Relaxed crystal structures

Nb3Mo2 (I4/mmm), relaxed in r2SCAN:
{"group": "I4/mmm", "cell": {"a": 3.231, "c": 16.217}, "sites": [["Nb", "2a", 0, 0, 0], ["Nb", "4e", 0, 0, 0.1959], ["Mo", "4e", 0, 0, 0.4]]}

Mo3Si4 (I4/mmm), relaxed in r2SCAN:
{"group": "I4/mmm", "cell": {"a": 3.145, "c": 19.348}, "sites": [["Mo", "2a", 0, 0, 0], ["Mo", "4e", 0, 0, 0.1489], ["Si", "4e", 0, 0, 0.4261], ["Si", "4e", 0, 0, 0.2848]]}

MoRu2 (C2/m), relaxed in OFR2:
{"group": "C2/m", "cell": {"a": 9.935, "b": 2.718, "c": 6.438, "beta": 103.94}, "sites": [["Mo", "4i", 0.0322, 0, 0.3011], ["Ru", "4i", 0.3034, 0, 0.3626], ["Ru", "4i", 0.3573, 0, 0.9748]]}
